Relaxed structures from a DFT study of Ga on Zn's site next to N on O's site in InGaZnO4 (P2/m)

They can include metastable forms and reference structures, such as a clean host or a free molecule. Learned potentials proposed many of the starting structures, and made any amorphous part.

A periodic cell (Ga25In24NO95Zn23, charge +1, net moment 1 μB), relaxed in HSE06:
168
Lattice="-9.4983 3.2922 -8.6329 -2.0037 -9.8765 8.6329 -7.7547 6.5843 8.6329" pbc="T T T"
O -11.437 4.917 -5.446
O -8.608 3.282 -5.319
In -7.623 1.655 -4.288
In -10.493 3.297 -4.282
In -10.498 0 -4.205
O -6.645 0.002 -3.302
O -12.402 3.292 -3.304
O -9.543 -1.66 -3.157
O -9.544 1.661 -3.156
Zn -12.447 -0.006 -1.281
Zn -6.685 0.001 -1.314
Ga -3.799 1.643 -1.251
Zn -12.443 3.291 -1.314
Zn -6.691 3.298 -1.32
Zn -12.454 6.584 -1.326
Ga -15.307 8.258 -1.262
Ga -9.547 -1.65 -1.207
Ga -9.55 1.653 -1.207
Ga -9.556 4.945 -1.234
O -10.462 -3.297 -1.033
O -10.459 0 -1.042
O -4.696 -0.012 -1.042
O -10.467 3.3 -1.029
O -7.698 -1.646 -0.915
O -13.467 1.649 -0.918
O -7.701 1.649 -0.911
O -13.477 4.932 -0.923
O -9.54 -4.949 0.94
O -9.538 -1.651 0.929
O -3.737 -1.653 0.897
O -9.545 1.646 0.933
O -3.787 1.636 0.928
O -9.549 4.946 0.935
O -15.325 4.977 0.921
O -15.319 8.193 0.92
O -12.543 -3.307 1.041
O -12.545 -0.005 1.038
O -1.049 -0.039 1.011
O -12.552 6.587 1.035
O -6.774 -3.295 1.051
O -6.78 0.001 1.056
O -12.551 3.299 1.057
O -6.791 3.298 1.06
Ga -7.696 -4.939 1.245
Ga -13.453 -1.657 1.244
Ga -7.69 -1.649 1.245
Ga -13.457 1.646 1.244
Ga -7.697 1.648 1.239
Ga -13.467 4.946 1.236
Zn -10.561 -6.592 1.326
Zn -10.561 -3.301 1.327
Zn -4.794 -3.292 1.319
Ga -1.938 -1.653 1.343
Zn -10.564 -0.005 1.328
Zn -4.797 -0.012 1.317
Zn -10.566 3.299 1.324
Zn -16.316 6.586 1.437
O -7.699 -4.938 3.191
O -13.45 -1.654 3.189
O -1.934 -1.67 3.235
O -7.701 -1.648 3.19
O -13.452 1.642 3.189
O -7.715 1.655 3.195
O -13.47 4.944 3.184
O -7.717 4.93 3.196
O -13.469 8.234 3.185
O -10.606 -3.295 3.313
O -4.836 -3.293 3.308
O -10.608 -0.009 3.311
O -4.845 -0.016 3.307
O -16.363 3.303 3.313
O -10.585 3.293 3.321
O -4.84 3.286 3.298
O -10.612 6.598 3.303
O -16.38 6.586 3.369
In -6.753 -6.582 4.309
In -9.627 -4.938 4.313
In -12.504 -3.296 4.318
In -6.752 -3.295 4.31
In -15.376 -1.65 4.309
In -9.63 -1.652 4.32
In -3.885 -1.65 4.348
In -12.509 -0.006 4.314
In -6.754 -0.006 4.303
In -15.38 1.643 4.309
In -9.638 1.632 4.311
In -3.871 1.639 4.303
In -12.509 3.292 4.296
In -6.744 3.291 4.266
In -15.378 4.932 4.344
In -9.639 4.956 4.305
In -12.512 6.591 4.304
In -3.887 -4.936 4.35
O -8.65 -6.576 5.326
O -2.902 -6.587 5.329
O -14.406 -3.301 5.319
O -8.651 -3.292 5.321
O -14.406 -0.005 5.32
O -8.651 0.002 5.318
O -14.4 3.284 5.321
O -5.807 -8.227 5.436
O -5.811 -4.938 5.447
O -2.917 -3.293 5.358
O -5.81 -1.651 5.444
O -11.557 -1.646 5.445
O -17.302 1.64 5.444
O -11.562 1.649 5.431
O -5.811 1.646 5.421
O -8.652 3.293 5.371
O -11.565 4.938 5.425
O -11.551 -4.934 5.451
Zn -2.944 -6.595 7.321
Zn -8.698 -3.289 7.307
Zn -14.444 0.005 7.307
Zn -8.687 -0.003 7.307
Zn -14.448 3.291 7.309
Ga -8.731 3.292 7.282
Zn -8.683 6.585 7.3
Ga -5.808 -4.943 7.396
Ga -5.807 -1.66 7.392
Ga -11.559 -1.644 7.388
Ga -5.811 1.615 7.368
Ga -17.301 1.654 7.391
Ga -11.561 1.656 7.372
Ga -11.56 4.93 7.368
N -6.816 3.291 7.495
O -6.715 -6.592 7.597
O -12.474 -3.286 7.595
O -6.72 -3.298 7.598
O -18.215 0.015 7.593
O -12.457 0.014 7.591
O -6.715 -0.018 7.594
O -9.682 1.725 7.583
O -12.466 3.294 7.593
O -9.681 4.86 7.577
O -3.961 -8.251 7.701
O -3.966 -4.952 7.708
O -9.715 -4.934 7.715
O -15.477 -1.636 7.703
O -9.713 -1.634 7.706
O -15.462 1.649 7.71
O -11.495 1.652 9.529
O -5.796 -4.938 9.563
O -11.549 -1.636 9.558
O -5.803 -1.64 9.573
O -8.809 0.036 9.643
O -8.787 3.293 9.607
O -8.802 -3.283 9.687
O -14.545 -0.004 9.675
Ga -3.952 -8.246 9.874
Zn -6.809 -6.59 9.94
Ga -9.709 -4.933 9.869
Zn -12.573 -3.282 9.945
Ga -15.465 -1.647 9.87
Ga -9.708 -1.634 9.871
Zn -12.561 0.012 9.949
Zn -6.818 -3.293 9.953
Zn -6.818 0.007 9.958
Ga -9.695 1.654 9.974
O -9.7 -1.625 11.817
O -6.859 -3.296 11.944
O -12.602 0.018 11.939
O -9.69 1.671 11.867
In -8.758 -3.287 12.934
In -11.634 -1.637 12.939
In -8.75 -0.005 12.98
O -10.656 -3.289 13.943
O -7.818 -4.948 14.057

A periodic cell (Ga25In24NO95Zn23), relaxed in HSE06:
168
Lattice="-9.4983 3.2922 -8.6329 -2.0037 -9.8765 8.6329 -7.7547 6.5843 8.6329" pbc="T T T"
O -11.441 4.92 -5.444
O -8.611 3.283 -5.327
In -7.625 1.65 -4.306
In -10.494 3.298 -4.279
In -10.492 0.002 -4.212
O -6.648 0.004 -3.307
O -12.403 3.297 -3.297
O -9.542 -1.659 -3.152
O -9.54 1.66 -3.155
Zn -12.444 0.001 -1.278
Zn -6.689 0.008 -1.321
Ga -3.808 1.65 -1.251
Zn -12.437 3.3 -1.308
Zn -6.696 3.296 -1.319
Zn -12.436 6.584 -1.33
Ga -9.546 -1.648 -1.205
Ga -9.545 1.655 -1.203
Ga -9.548 4.939 -1.231
Ga -15.307 8.233 -1.245
O -10.462 -3.299 -1.027
O -10.456 0.003 -1.036
O -4.709 0.002 -1.039
O -10.462 3.299 -1.037
O -7.696 -1.644 -0.908
O -7.7 1.648 -0.911
O -13.469 1.656 -0.915
O -13.467 4.945 -0.927
O -9.538 -4.955 0.936
O -9.537 -1.647 0.934
O -3.722 -1.636 0.879
O -9.54 1.653 0.938
O -3.797 1.65 0.937
O -9.543 4.937 0.937
O -15.309 4.97 0.897
O -15.299 8.197 0.901
O -12.546 -3.306 1.043
O -6.766 -3.299 1.048
O -12.542 -0.001 1.039
O -1.064 -0.037 1.008
O -12.536 6.587 1.044
O -6.783 0.008 1.07
O -12.536 3.301 1.056
O -6.797 3.299 1.064
Ga -7.691 -4.942 1.238
Ga -13.456 -1.655 1.241
Ga -7.684 -1.651 1.239
Ga -13.461 1.653 1.234
Ga -13.465 4.949 1.229
Zn -10.571 -6.61 1.311
Zn -10.561 -3.305 1.318
Zn -4.764 -3.294 1.294
Zn -10.557 0.004 1.347
Zn -4.789 -0.015 1.311
Ga -7.698 1.652 1.279
Ga -1.906 -1.702 1.357
Zn -10.554 3.299 1.372
Zn -16.387 6.585 1.372
O -7.696 -4.942 3.185
O -13.453 -1.652 3.185
O -7.694 -1.657 3.181
O -13.468 1.645 3.173
O -7.717 1.662 3.227
O -13.478 4.943 3.172
O -7.72 4.923 3.229
O -13.463 8.236 3.182
O -10.605 -3.297 3.305
O -4.828 -3.293 3.296
O -1.941 -1.662 3.259
O -10.6 0.009 3.327
O -4.841 -0.018 3.305
O -16.372 3.304 3.305
O -4.862 3.29 3.324
O -10.601 6.577 3.327
O -10.571 3.293 3.36
O -16.373 6.587 3.356
In -6.753 -6.583 4.31
In -9.627 -4.942 4.306
In -3.884 -4.933 4.349
In -12.503 -3.296 4.313
In -6.747 -3.295 4.297
In -9.628 -1.653 4.306
In -15.383 -1.647 4.314
In -3.882 -1.649 4.349
In -12.513 -0.004 4.303
In -6.749 -0.005 4.298
In -15.386 1.648 4.304
In -3.875 1.641 4.308
In -12.52 3.294 4.283
In -15.383 4.939 4.324
In -12.515 6.589 4.297
In -9.637 1.642 4.411
In -6.755 3.292 4.363
In -9.638 4.944 4.412
O -8.652 -6.581 5.32
O -2.908 -6.585 5.336
O -14.4 -3.297 5.314
O -8.648 -3.3 5.31
O -14.411 -0.001 5.313
O -8.635 -0.037 5.312
O -14.416 3.29 5.314
O -5.809 -8.223 5.435
O -11.548 -4.934 5.447
O -5.81 -4.933 5.445
O -2.916 -3.291 5.365
O -11.557 -1.651 5.438
O -5.806 -1.656 5.444
O -17.303 1.644 5.447
O -11.621 1.646 5.417
O -5.791 1.624 5.439
O -8.638 3.292 5.436
O -11.623 4.94 5.417
Zn -2.947 -6.59 7.324
Zn -8.701 -3.299 7.297
Zn -14.446 -0.002 7.301
Zn -8.696 -0.015 7.31
Zn -14.444 3.291 7.301
Zn -8.693 6.597 7.309
Ga -5.814 -4.938 7.396
Ga -11.559 -1.651 7.383
Ga -5.813 -1.646 7.392
Ga -17.304 1.642 7.394
Ga -11.562 1.646 7.368
Ga -5.811 1.642 7.387
O -9.702 1.673 7.401
Ga -11.561 4.939 7.37
O -9.701 4.911 7.4
Ga -8.724 3.292 7.452
O -6.766 3.292 7.458
O -6.721 -6.584 7.59
O -12.466 -3.294 7.589
O -6.724 -3.292 7.6
O -18.219 0.001 7.599
O -12.464 -0.002 7.585
O -6.72 -0.001 7.588
O -12.468 3.292 7.599
O -3.972 -8.234 7.707
O -9.711 -4.937 7.708
O -3.971 -4.944 7.714
O -15.467 -1.651 7.694
O -9.717 -1.654 7.706
O -15.462 1.647 7.705
O -11.478 1.634 9.51
N -8.779 3.293 9.456
O -5.803 -4.938 9.567
O -11.552 -1.647 9.565
O -5.811 -1.631 9.561
O -8.823 0.037 9.634
O -8.809 -3.289 9.703
O -14.538 -0.005 9.669
Ga -3.958 -8.251 9.874
Ga -9.712 -4.937 9.914
Zn -6.823 -3.286 9.948
Ga -15.46 -1.649 9.866
Ga -9.71 -1.629 9.871
Zn -12.549 0.015 9.942
Zn -6.832 0.026 9.946
Zn -6.821 -6.584 9.969
Zn -12.563 -3.294 9.974
Ga -9.662 1.703 9.988
O -9.698 -1.617 11.816
O -6.859 -3.289 11.938
O -12.602 0.019 11.937
O -9.697 1.666 11.891
In -8.759 -3.287 12.93
In -11.634 -1.636 12.934
In -8.754 -0.003 12.984
O -10.64 -3.251 13.944
O -7.8 -4.92 14.073

A periodic cell (Ga25In24NO95Zn23, charge +1, net moment 1 μB), relaxed in DD-r2SCAN (24.7% exact exchange):
168
Lattice="-9.4467 3.2725 -8.5453 -1.9887 -9.8174 8.5453 -7.7065 6.545 8.5453" pbc="T T T"
O -11.373 4.887 -5.402
O -8.561 3.262 -5.276
In -10.441 0 -4.168
In -7.582 1.645 -4.249
In -10.435 3.277 -4.247
O -6.608 0.002 -3.27
O -12.332 3.272 -3.274
O -9.491 -1.652 -3.129
O -9.492 1.652 -3.127
Zn -12.375 -0.006 -1.268
Zn -6.646 0.002 -1.298
Zn -12.371 3.271 -1.3
Zn -6.652 3.279 -1.305
Zn -12.382 6.544 -1.311
Ga -15.219 8.21 -1.252
Ga -9.495 -1.64 -1.197
Ga -9.498 1.643 -1.197
Ga -3.781 1.634 -1.24
Ga -9.505 4.915 -1.224
O -10.404 -3.277 -1.025
O -10.4 0 -1.036
O -4.671 -0.011 -1.034
O -10.408 3.28 -1.021
O -7.657 -1.636 -0.915
O -13.392 1.639 -0.917
O -7.66 1.639 -0.911
O -13.4 4.902 -0.922
O -9.484 -4.919 0.924
O -9.482 -1.64 0.914
O -3.716 -1.644 0.881
O -9.489 1.636 0.918
O -3.765 1.626 0.913
O -15.237 4.949 0.903
O -9.493 4.916 0.92
O -15.231 8.142 0.902
O -12.471 -3.287 1.02
O -6.736 -3.275 1.029
O -12.473 -0.005 1.018
O -6.743 0.001 1.034
O -1.044 -0.038 0.988
O -12.48 3.279 1.036
O -6.753 3.278 1.039
O -12.482 6.547 1.015
Ga -7.65 -4.909 1.219
Ga -13.374 -1.647 1.219
Ga -7.646 -1.639 1.221
Ga -13.378 1.635 1.218
Ga -7.652 1.638 1.214
Ga -13.389 4.916 1.211
Zn -10.501 -6.553 1.297
Zn -10.503 -3.281 1.299
Zn -4.769 -3.273 1.29
Ga -1.925 -1.644 1.312
Zn -10.505 -0.005 1.3
Zn -4.772 -0.012 1.288
Zn -10.508 3.279 1.295
Zn -16.223 6.546 1.413
O -7.654 -4.908 3.148
O -13.371 -1.644 3.147
O -7.656 -1.638 3.149
O -13.373 1.632 3.146
O -13.393 4.914 3.143
O -13.392 8.185 3.143
O -1.921 -1.662 3.191
O -7.67 1.644 3.153
O -7.672 4.902 3.153
O -10.545 -3.275 3.269
O -4.808 -3.273 3.264
O -10.547 -0.009 3.268
O -4.816 -0.017 3.263
O -16.267 3.284 3.268
O -10.525 3.273 3.276
O -4.812 3.266 3.254
O -16.286 6.546 3.329
O -10.551 6.558 3.259
In -12.436 3.273 4.245
In -6.705 3.272 4.215
In -6.714 -6.543 4.258
In -9.571 -4.908 4.261
In -3.863 -4.907 4.298
In -12.431 -3.276 4.267
In -6.712 -3.275 4.259
In -15.287 -1.641 4.257
In -9.574 -1.641 4.27
In -3.862 -1.641 4.296
In -12.436 -0.006 4.264
In -6.714 -0.006 4.253
In -15.29 1.633 4.257
In -9.581 1.623 4.259
In -3.848 1.629 4.251
In -15.288 4.902 4.296
In -9.583 4.925 4.252
In -12.439 6.551 4.254
O -8.599 -6.536 5.269
O -2.884 -6.547 5.271
O -14.322 -3.281 5.261
O -8.601 -3.273 5.264
O -2.901 -3.273 5.3
O -14.322 -0.005 5.262
O -8.6 0.003 5.262
O -14.315 3.263 5.264
O -8.602 3.274 5.312
O -5.773 -8.178 5.376
O -11.484 -4.905 5.392
O -5.777 -4.908 5.387
O -11.49 -1.637 5.386
O -5.776 -1.641 5.385
O -17.201 1.63 5.384
O -11.494 1.64 5.373
O -5.777 1.636 5.361
O -11.497 4.908 5.367
Zn -2.924 -6.555 7.247
Zn -8.644 -3.27 7.234
Zn -14.356 0.004 7.234
Zn -8.635 -0.002 7.234
Zn -14.36 3.271 7.236
Ga -8.68 3.272 7.21
Zn -8.631 6.544 7.228
Ga -5.775 -4.914 7.319
Ga -5.774 -1.651 7.315
Ga -11.492 -1.635 7.313
Ga -17.201 1.644 7.315
Ga -11.495 1.645 7.297
Ga -5.775 1.604 7.292
Ga -11.493 4.901 7.293
N -6.775 3.271 7.411
O -6.675 -6.552 7.516
O -12.401 -3.267 7.514
O -6.679 -3.278 7.518
O -18.107 0.015 7.512
O -12.383 0.013 7.51
O -6.674 -0.018 7.513
O -9.626 1.715 7.504
O -12.392 3.274 7.513
O -9.626 4.83 7.498
O -3.939 -8.201 7.615
O -9.66 -4.904 7.629
O -3.943 -4.922 7.621
O -15.385 -1.627 7.617
O -9.657 -1.625 7.619
O -15.372 1.639 7.624
O -11.426 1.642 9.426
O -5.759 -4.909 9.46
O -11.478 -1.626 9.455
O -5.765 -1.63 9.47
O -8.755 0.036 9.533
O -8.731 3.273 9.496
O -8.748 -3.263 9.578
O -14.458 -0.004 9.567
Ga -3.925 -8.196 9.76
Zn -6.769 -6.55 9.824
Ga -9.649 -4.903 9.757
Zn -12.5 -3.263 9.829
Zn -6.777 -3.274 9.837
Ga -15.372 -1.637 9.757
Ga -9.647 -1.625 9.758
Zn -12.488 0.012 9.833
Zn -6.776 0.007 9.841
Ga -9.634 1.644 9.855
O -9.64 -1.615 11.687
O -9.629 1.662 11.735
O -6.816 -3.276 11.811
O -12.525 0.017 11.807
In -8.704 -3.267 12.795
In -11.563 -1.627 12.802
In -8.696 -0.004 12.84
O -10.59 -3.27 13.799
O -7.769 -4.918 13.909

A periodic cell (Ga25In24NO95Zn23), relaxed in DD-r2SCAN (24.7% exact exchange):
168
Lattice="-9.4467 3.2725 -8.5453 -1.9887 -9.8174 8.5453 -7.7065 6.545 8.5453" pbc="T T T"
O -11.375 4.89 -5.395
O -8.564 3.263 -5.28
In -7.583 1.64 -4.264
In -10.433 0.002 -4.17
In -10.436 3.278 -4.236
O -6.611 0.004 -3.273
O -12.334 3.279 -3.262
O -9.488 -1.65 -3.119
O -9.486 1.651 -3.121
Zn -12.371 0.001 -1.26
Zn -6.649 0.007 -1.302
Zn -12.366 3.28 -1.289
Zn -6.657 3.276 -1.3
Zn -12.364 6.545 -1.313
Ga -9.493 -1.64 -1.19
Ga -9.492 1.645 -1.188
Ga -3.788 1.64 -1.236
Ga -9.496 4.91 -1.215
Ga -15.221 8.182 -1.233
O -10.402 -3.28 -1.016
O -10.396 0.002 -1.025
O -4.682 0.002 -1.028
O -10.403 3.279 -1.026
O -7.653 -1.636 -0.903
O -13.394 1.646 -0.91
O -7.658 1.638 -0.905
O -13.392 4.916 -0.922
O -9.482 -4.927 0.924
O -9.481 -1.638 0.923
O -3.697 -1.626 0.865
O -9.485 1.643 0.925
O -3.774 1.64 0.926
O -15.22 4.943 0.885
O -9.488 4.908 0.923
O -15.209 8.146 0.889
O -12.473 -3.286 1.026
O -6.725 -3.28 1.031
O -12.47 -0.001 1.022
O -1.06 -0.038 0.99
O -12.464 3.282 1.039
O -6.758 3.279 1.046
O -12.464 6.548 1.027
O -6.744 0.007 1.052
Ga -7.645 -4.912 1.216
Ga -13.377 -1.645 1.219
Ga -7.637 -1.642 1.218
Ga -13.383 1.643 1.211
Ga -13.386 4.92 1.207
Zn -10.512 -6.572 1.287
Zn -10.501 -3.286 1.293
Zn -4.737 -3.274 1.27
Ga -1.893 -1.692 1.337
Zn -10.498 0.004 1.322
Zn -4.763 -0.016 1.286
Ga -7.652 1.642 1.256
Zn -10.495 3.279 1.347
Zn -16.29 6.546 1.351
O -7.651 -4.913 3.146
O -13.374 -1.643 3.146
O -7.648 -1.648 3.142
O -13.389 1.635 3.133
O -13.4 4.914 3.133
O -13.384 8.188 3.143
O -1.929 -1.651 3.224
O -7.672 1.652 3.187
O -7.676 4.894 3.188
O -10.543 -3.277 3.265
O -4.798 -3.273 3.255
O -10.537 0.01 3.286
O -4.811 -0.02 3.263
O -16.278 3.285 3.264
O -10.509 3.274 3.32
O -4.833 3.27 3.281
O -16.278 6.548 3.318
O -10.538 6.537 3.286
In -6.706 -3.275 4.249
In -6.709 -0.005 4.25
In -12.446 3.274 4.234
In -12.442 6.55 4.249
In -6.713 -6.544 4.263
In -9.57 -4.913 4.259
In -3.86 -4.904 4.304
In -12.429 -3.277 4.266
In -15.293 -1.637 4.265
In -9.571 -1.644 4.259
In -3.858 -1.639 4.304
In -12.44 -0.004 4.255
In -15.296 1.638 4.256
In -3.852 1.631 4.259
In -6.714 3.273 4.31
In -15.292 4.909 4.279
In -9.58 1.632 4.365
In -9.581 4.915 4.366
O -8.601 -6.541 5.267
O -2.89 -6.547 5.283
O -14.316 -3.277 5.26
O -8.596 -3.28 5.257
O -2.899 -3.271 5.313
O -14.326 -0.001 5.259
O -8.582 -0.038 5.258
O -14.331 3.269 5.26
O -5.775 -8.174 5.379
O -11.479 -4.904 5.392
O -5.776 -4.903 5.39
O -11.489 -1.64 5.382
O -5.772 -1.646 5.388
O -17.201 1.633 5.391
O -11.555 1.637 5.36
O -5.756 1.614 5.38
O -8.583 3.273 5.376
O -11.557 4.911 5.361
Zn -8.647 -3.279 7.228
Zn -14.358 -0.002 7.231
Zn -8.642 -0.013 7.24
Zn -14.354 3.27 7.231
Zn -8.639 6.556 7.239
Zn -2.926 -6.551 7.255
Ga -5.78 -4.908 7.324
Ga -11.492 -1.641 7.311
Ga -5.78 -1.635 7.319
Ga -17.203 1.631 7.321
Ga -11.493 1.636 7.295
Ga -5.777 1.634 7.312
O -9.644 1.666 7.316
Ga -11.492 4.909 7.296
O -9.643 4.88 7.315
Ga -8.668 3.273 7.367
O -6.725 3.273 7.379
O -6.679 -6.544 7.514
O -12.391 -3.274 7.512
O -6.682 -3.271 7.523
O -18.111 -0.001 7.521
O -12.389 -0.002 7.507
O -6.679 0.001 7.511
O -12.392 3.273 7.522
O -3.949 -8.186 7.625
O -9.654 -4.907 7.628
O -3.947 -4.915 7.631
O -15.377 -1.641 7.61
O -9.66 -1.644 7.623
O -15.371 1.637 7.624
O -11.405 1.623 9.409
N -8.726 3.273 9.358
O -5.764 -4.908 9.467
O -11.481 -1.637 9.466
O -5.773 -1.619 9.461
O -8.771 0.039 9.527
O -8.756 -3.268 9.596
O -14.45 -0.006 9.564
Ga -3.931 -8.202 9.764
Ga -9.651 -4.906 9.802
Zn -6.782 -3.265 9.834
Ga -15.365 -1.639 9.756
Ga -9.649 -1.618 9.76
Zn -12.475 0.016 9.829
Zn -6.792 0.028 9.833
Zn -6.78 -6.545 9.853
Zn -12.489 -3.274 9.86
Ga -9.601 1.692 9.88
O -9.637 -1.606 11.689
O -6.815 -3.27 11.808
O -12.525 0.02 11.808
O -9.637 1.655 11.768
In -8.703 -3.267 12.793
In -11.562 -1.626 12.798
In -8.699 -0.003 12.851
O -10.572 -3.23 13.802
O -7.751 -4.89 13.927

A periodic cell (Ga25In24NO95Zn23, charge +1, net moment 1 μB), relaxed in r2SCAN:
168
Lattice="-9.5138 3.2959 -8.5977 -2.0024 -9.8877 8.5977 -7.7605 6.5918 8.5977" pbc="T T T"
O -11.455 4.924 -5.438
O -8.623 3.289 -5.318
In -7.636 1.655 -4.289
In -10.51 3.3 -4.275
In -10.513 0 -4.208
O -6.659 0.002 -3.291
O -12.42 3.296 -3.288
O -9.556 -1.66 -3.152
O -9.557 1.66 -3.151
Zn -12.461 -0.005 -1.277
Zn -6.696 0.003 -1.309
Zn -12.459 3.295 -1.305
Zn -6.701 3.302 -1.314
Zn -12.471 6.591 -1.315
Ga -15.332 8.263 -1.252
Ga -9.563 -1.651 -1.207
Ga -3.81 1.646 -1.243
Ga -9.566 1.653 -1.207
Ga -9.573 4.949 -1.228
O -10.482 -3.299 -1.03
O -10.478 0 -1.039
O -4.712 -0.01 -1.037
O -10.486 3.301 -1.026
O -7.709 -1.646 -0.919
O -13.482 1.65 -0.921
O -7.712 1.651 -0.916
O -13.494 4.936 -0.923
O -9.554 -4.951 0.925
O -9.552 -1.651 0.917
O -3.75 -1.653 0.884
O -9.559 1.647 0.922
O -3.796 1.639 0.915
O -9.563 4.949 0.923
O -15.343 4.976 0.917
O -15.338 8.208 0.915
O -12.553 -3.309 1.02
O -6.78 -3.297 1.03
O -12.554 -0.005 1.02
O -6.786 0.002 1.036
O -1.046 -0.034 0.988
O -12.559 3.3 1.038
O -6.796 3.301 1.042
O -12.562 6.593 1.015
Ga -7.703 -4.943 1.222
Ga -13.467 -1.658 1.223
Ga -7.7 -1.649 1.224
Ga -13.47 1.646 1.223
Ga -7.706 1.65 1.219
Ga -13.477 4.949 1.216
Zn -10.576 -6.594 1.301
Zn -10.576 -3.302 1.304
Zn -4.804 -3.295 1.296
Ga -1.941 -1.651 1.309
Zn -10.578 -0.005 1.305
Zn -4.808 -0.01 1.294
Zn -10.579 3.3 1.303
Zn -16.338 6.593 1.385
O -7.708 -4.943 3.164
O -13.466 -1.656 3.164
O -1.938 -1.67 3.203
O -7.712 -1.649 3.165
O -13.467 1.643 3.164
O -7.725 1.656 3.172
O -13.482 4.948 3.159
O -7.727 4.936 3.171
O -13.482 8.244 3.158
O -10.619 -3.298 3.283
O -4.843 -3.296 3.276
O -10.62 -0.009 3.283
O -4.851 -0.015 3.277
O -16.383 3.303 3.28
O -10.596 3.296 3.293
O -4.846 3.29 3.268
O -16.399 6.593 3.321
O -10.624 6.604 3.274
In -6.752 3.295 4.245
In -6.761 -6.589 4.285
In -9.639 -4.943 4.287
In -3.889 -4.941 4.322
In -12.519 -3.3 4.294
In -6.76 -3.298 4.285
In -15.394 -1.653 4.285
In -9.641 -1.653 4.297
In -3.888 -1.652 4.32
In -12.523 -0.007 4.292
In -6.762 -0.006 4.28
In -15.398 1.645 4.285
In -9.648 1.634 4.289
In -3.875 1.641 4.278
In -12.523 3.296 4.274
In -15.396 4.939 4.31
In -9.649 4.96 4.283
In -12.526 6.598 4.282
O -8.661 -6.585 5.304
O -2.905 -6.594 5.309
O -14.424 -3.305 5.302
O -8.661 -3.297 5.303
O -2.918 -3.296 5.335
O -14.423 -0.005 5.303
O -8.661 0.003 5.305
O -14.418 3.289 5.301
O -5.813 -8.236 5.413
O -11.565 -4.94 5.427
O -5.816 -4.943 5.423
O -5.816 -1.652 5.421
O -11.571 -1.649 5.423
O -17.322 1.641 5.42
O -5.817 1.649 5.399
O -11.574 1.651 5.412
O -8.662 3.297 5.356
O -11.576 4.943 5.406
Zn -2.944 -6.6 7.294
Zn -8.705 -3.295 7.281
Zn -14.459 0.004 7.283
Zn -8.695 -0.005 7.284
Ga -5.82 1.621 7.343
Ga -11.577 1.656 7.348
Zn -14.463 3.297 7.281
Ga -8.732 3.295 7.27
Ga -11.576 4.937 7.344
Zn -8.692 6.594 7.278
Ga -5.816 -4.948 7.367
Ga -5.814 -1.661 7.365
Ga -11.575 -1.648 7.362
Ga -17.323 1.655 7.364
N -6.821 3.294 7.487
O -6.729 -6.598 7.566
O -12.494 -3.292 7.565
O -6.731 -3.301 7.57
O -18.239 0.014 7.566
O -12.476 0.012 7.562
O -6.725 -0.016 7.568
O -9.691 1.724 7.564
O -12.486 3.298 7.565
O -9.691 4.868 7.559
O -3.964 -8.257 7.664
O -3.968 -4.956 7.67
O -9.724 -4.941 7.678
O -15.493 -1.639 7.669
O -9.722 -1.639 7.67
O -15.477 1.652 7.672
O -5.802 -4.945 9.516
O -11.562 -1.64 9.512
O -5.807 -1.645 9.526
O -11.513 1.652 9.482
O -8.804 -3.289 9.632
O -14.554 -0.003 9.618
O -8.811 0.032 9.586
O -8.792 3.296 9.553
Ga -3.952 -8.252 9.816
Ga -9.716 -4.94 9.815
Ga -15.475 -1.649 9.813
Ga -9.715 -1.64 9.815
Zn -6.817 -6.596 9.882
Zn -12.586 -3.288 9.888
Zn -6.824 -3.299 9.895
Zn -12.575 0.01 9.892
Zn -6.824 0.002 9.898
Ga -9.703 1.651 9.905
O -9.709 -1.629 11.756
O -9.699 1.671 11.799
O -6.863 -3.301 11.878
O -12.613 0.017 11.872
In -8.765 -3.291 12.875
In -11.644 -1.639 12.881
In -8.757 -0.004 12.918
O -10.665 -3.293 13.893
O -7.823 -4.954 14
